Relaxed structures from a DFT study of N on P's site at the intrinsic stacking fault on (111) in AlP (F-43m)

They can include metastable forms, forms that only their symmetry keeps from distorting, and reference structures, such as a clean host or a free molecule. Many lattices were held, and may come from another functional. Learned potentials proposed many of the starting structures, and made any amorphous part.

A periodic cell with the fault and a point defect at one site (96 Al, 1 N and 95 P atoms), relaxed in r2SCAN:
192
Lattice="11.6084 -6.7021 0 0 13.4042 0 0 0 25.2968" pbc="T T T"
P 9.674 -3.351 2.346
P 0.05 0.032 2.259
P 3.815 0.032 2.259
P 7.727 0.01 2.344
P 11.604 -0.012 2.344
P 1.933 3.292 2.259
P 5.8 3.352 2.346
P 9.685 3.357 2.344
P 3.87 6.69 2.344
P 7.748 6.713 2.344
P 1.933 10.057 2.347
P 5.789 10.06 2.344
Al 7.734 -4.456 3.133
Al 1.933 -1.103 3.131
Al 5.764 -1.093 3.081
Al 9.662 -1.118 3.133
Al 0.009 2.23 3.131
Al 3.857 2.23 3.131
Al 7.74 2.246 3.133
Al 1.933 5.542 3.081
Al 5.813 5.584 3.133
Al 9.711 5.609 3.081
Al 0.006 8.93 3.133
Al 3.86 8.93 3.133
P 7.734 -4.463 5.505
P 1.934 -1.114 5.502
P 5.785 -1.105 5.468
P 9.668 -1.115 5.505
P 0.001 2.234 5.502
P 3.867 2.234 5.502
P 7.742 2.239 5.505
P 1.934 5.564 5.468
P 5.809 5.587 5.505
P 9.692 5.597 5.468
P 0.001 8.932 5.505
P 3.867 8.932 5.505
Al 9.673 -5.583 6.29
Al 3.868 -2.233 6.29
Al 7.722 -2.224 6.281
Al 11.607 -2.234 6.29
Al 1.934 1.118 6.298
Al 5.803 1.119 6.29
Al 9.673 1.118 6.299
Al 3.87 4.468 6.29
Al 7.755 4.479 6.281
Al 1.934 7.801 6.281
Al 5.804 7.82 6.299
Al 0.001 11.171 6.29
P 9.674 -5.585 8.665
P 3.871 -2.234 8.664
P 7.733 -2.23 8.659
P 1.935 1.117 8.67
P 5.805 1.117 8.665
P 9.674 1.117 8.672
P 0.001 4.469 8.665
P 3.87 4.469 8.664
P 7.746 4.472 8.659
P 1.935 7.812 8.659
P 5.805 7.819 8.672
P 0 11.17 8.665
Al 5.805 -3.349 9.468
Al 9.671 -3.349 9.459
Al 0 0 9.466
Al 3.871 0 9.467
Al 7.738 0 9.468
Al 1.936 3.352 9.467
Al 5.808 3.353 9.459
Al 9.675 3.353 9.468
Al 0.002 6.701 9.468
Al 3.87 6.701 9.468
Al 7.741 6.702 9.468
Al 1.936 10.049 9.459
P 9.675 -3.352 11.842
P 5.807 -3.349 11.849
P 0.002 0 11.847
P 3.872 0 11.847
P 7.739 -0.002 11.849
P 1.937 3.351 11.847
P 5.806 3.351 11.842
P 9.674 3.353 11.85
P 0.004 6.702 11.849
P 3.869 6.702 11.849
P 7.742 6.7 11.849
P 1.937 10.053 11.842
Al 9.676 -5.584 12.646
Al 3.87 -2.234 12.646
Al 7.744 -2.237 12.65
Al 1.937 1.117 12.644
Al 5.805 1.118 12.646
Al 9.675 1.117 12.642
Al 0.001 4.466 12.646
Al 3.872 4.466 12.646
Al 5.806 7.819 12.642
Al 0.003 11.17 12.646
Al 7.737 4.465 12.65
Al 1.936 7.823 12.65
P 9.677 -5.587 15.028
P 3.872 -2.232 15.028
P 7.752 -2.241 15.033
P 1.936 1.117 15.025
P 5.804 1.115 15.029
P 9.676 1.117 15.021
P 0.004 4.467 15.029
P 3.869 4.466 15.029
P 7.73 4.462 15.033
P 1.937 7.831 15.033
P 5.806 7.819 15.021
P 0.002 11.172 15.029
Al 5.809 -3.352 15.813
Al 9.687 -3.358 15.837
Al 0.004 0.001 15.823
Al 3.868 0.001 15.824
Al 7.742 -0.003 15.814
Al 1.937 3.347 15.824
Al 5.795 3.344 15.837
Al 9.673 3.35 15.814
Al 0.003 6.704 15.813
Al 3.87 6.704 15.814
Al 7.739 6.7 15.814
Al 1.937 10.067 15.837
P 5.81 -3.352 18.184
P 9.7 -3.366 18.219
P 0.003 0.001 18.199
P 3.869 0.001 18.2
P 7.743 -0.004 18.185
P 1.936 3.349 18.2
P 5.78 3.337 18.218
P 9.67 3.35 18.185
P 0.003 6.707 18.185
P 3.869 6.707 18.185
P 7.737 6.698 18.185
P 1.936 10.083 18.219
Al 7.744 -4.471 18.978
Al 1.936 -1.08 19.034
Al 5.807 -1.118 18.978
Al 9.68 -1.119 18.978
Al 0.033 2.216 19.034
Al 3.839 2.216 19.034
Al 7.735 2.231 18.978
Al 1.936 5.588 18.978
Al 5.8 5.583 18.978
Al 9.673 5.584 18.978
Al 0 8.942 18.978
Al 3.871 8.942 18.978
P 7.742 -4.469 21.347
P 5.798 -1.113 21.345
P 9.677 -1.118 21.348
P 7.735 2.233 21.348
P 1.934 5.579 21.346
P 5.8 5.584 21.348
P 9.679 5.59 21.345
P -0.001 8.941 21.347
P 3.869 8.942 21.348
P 1.934 -1.048 21.429
P 0.058 2.201 21.429
P 3.81 2.201 21.429
Al 9.684 -5.576 22.138
Al 3.857 -2.228 22.138
Al 7.734 -2.23 22.125
Al 11.606 -2.246 22.138
Al 5.793 1.126 22.138
Al 9.673 1.118 22.136
Al 3.871 4.456 22.138
Al 7.743 4.472 22.125
Al 1.934 7.815 22.125
Al 5.804 7.82 22.136
Al 0.012 11.176 22.137
Al 1.935 1.118 22.486
P 9.776 -5.586 24.499
P 7.728 -2.227 24.494
P 3.818 -2.143 24.499
N 1.934 1.118 24.494
P 5.7 1.117 24.499
P 9.672 1.118 24.504
P 0.052 4.381 24.499
P 3.815 4.381 24.499
P 7.747 4.475 24.494
P 1.933 7.809 24.494
P 5.803 7.821 24.504
P 0.048 11.261 24.499
Al 0.289 0.169 25.162
Al 3.578 0.169 25.163
Al 1.934 3.017 25.162
Al 9.674 -3.35 25.269
Al 5.764 -3.312 25.274
Al 7.686 0.016 25.275
Al 5.801 3.352 25.269
Al 9.711 3.39 25.275
Al 0.012 6.651 25.275
Al 3.854 6.652 25.274
Al 7.79 6.718 25.275
Al 1.933 10.056 25.27
